Relaxed structures: CsScS2

Hydrostatic pressure was applied to CsScS2. The atoms and the lattice relaxed at each pressure.

CsScS2 (P63/mmc), relaxed in LDA (VASP):
{"group": "P6_3/mmc", "cell": {"a": 3.785, "c": 15.509}, "sites": [["Cs", "2c", "1/3", "2/3", 0.25], ["S", "4f", "1/3", "2/3", 0.5884], ["Sc", "2a", 0, 0, 0]]}

CsScS2 (P63/mmc), relaxed in r2SCAN+D3(BJ)-ATM (our DFT code):
{"group": "P6_3/mmc", "cell": {"a": 3.858, "c": 15.846}, "sites": [["Cs", "2c", "1/3", "2/3", 0.25], ["S", "4f", "1/3", "2/3", 0.5872], ["Sc", "2a", 0, 0, 0]]}

CsScS2 (P63/mmc), at 1.5 GPa, relaxed in r2SCAN (our DFT code):
{"group": "P6_3/mmc", "cell": {"a": 3.84, "c": 15.772}, "sites": [["Cs", "2c", "1/3", "2/3", 0.25], ["S", "4f", "1/3", "2/3", 0.5876], ["Sc", "2a", 0, 0, 0]]}

CsScS2 (P63/mmc), at 1.5 GPa, relaxed in LDA (VASP):
{"group": "P6_3/mmc", "cell": {"a": 3.75, "c": 15.409}, "sites": [["Cs", "2c", "1/3", "2/3", 0.25], ["S", "4f", "1/3", "2/3", 0.5891], ["Sc", "2a", 0, 0, 0]]}

CsScS2 (P63/mmc), at 1.5 GPa, relaxed in r2SCAN+D3(BJ)-ATM (our DFT code):
{"group": "P6_3/mmc", "cell": {"a": 3.821, "c": 15.725}, "sites": [["Cs", "2c", "1/3", "2/3", 0.25], ["S", "4f", "1/3", "2/3", 0.588], ["Sc", "2a", 0, 0, 0]]}

CsScS2 (P63/mmc), at 3 GPa, relaxed in r2SCAN (our DFT code):
{"group": "P6_3/mmc", "cell": {"a": 3.805, "c": 15.663}, "sites": [["Cs", "2c", "1/3", "2/3", 0.25], ["S", "4f", "1/3", "2/3", 0.5884], ["Sc", "2a", 0, 0, 0]]}

CsScS2 (P63/mmc), at 3 GPa, relaxed in PBEsol (our DFT code):
{"group": "P6_3/mmc", "cell": {"a": 3.754, "c": 15.42}, "sites": [["Cs", "2c", "1/3", "2/3", 0.25], ["S", "4f", "1/3", "2/3", 0.5895], ["Sc", "2a", 0, 0, 0]]}

CsScS2 (P63/mmc), at 3 GPa, relaxed in LDA (VASP):
{"group": "P6_3/mmc", "cell": {"a": 3.717, "c": 15.324}, "sites": [["Cs", "2c", "1/3", "2/3", 0.25], ["S", "4f", "1/3", "2/3", 0.5898], ["Sc", "2a", 0, 0, 0]]}

CsScS2 (P63/mmc), at 3 GPa, relaxed in r2SCAN+D3(BJ)-ATM (our DFT code):
{"group": "P6_3/mmc", "cell": {"a": 3.787, "c": 15.621}, "sites": [["Cs", "2c", "1/3", "2/3", 0.25], ["S", "4f", "1/3", "2/3", 0.5887], ["Sc", "2a", 0, 0, 0]]}

CsScS2 (P63/mmc), at 6 GPa, relaxed in r2SCAN (our DFT code):
{"group": "P6_3/mmc", "cell": {"a": 3.744, "c": 15.484}, "sites": [["Cs", "2c", "1/3", "2/3", 0.25], ["S", "4f", "1/3", "2/3", 0.5896], ["Sc", "2a", 0, 0, 0]]}

CsScS2 (P63/mmc), at 6 GPa, relaxed in PBEsol (our DFT code):
{"group": "P6_3/mmc", "cell": {"a": 3.692, "c": 15.262}, "sites": [["Cs", "2c", "1/3", "2/3", 0.25], ["S", "4f", "1/3", "2/3", 0.5908], ["Sc", "2a", 0, 0, 0]]}

CsScS2 (P63/mmc), at 6 GPa, relaxed in LDA (VASP):
{"group": "P6_3/mmc", "cell": {"a": 3.66, "c": 15.184}, "sites": [["Cs", "2c", "1/3", "2/3", 0.25], ["S", "4f", "1/3", "2/3", 0.591], ["Sc", "2a", 0, 0, 0]]}

CsScS2 (P63/mmc), at 6 GPa, relaxed in r2SCAN+D3(BJ)-ATM (our DFT code):
{"group": "P6_3/mmc", "cell": {"a": 3.728, "c": 15.449}, "sites": [["Cs", "2c", "1/3", "2/3", 0.25], ["S", "4f", "1/3", "2/3", 0.5899], ["Sc", "2a", 0, 0, 0]]}
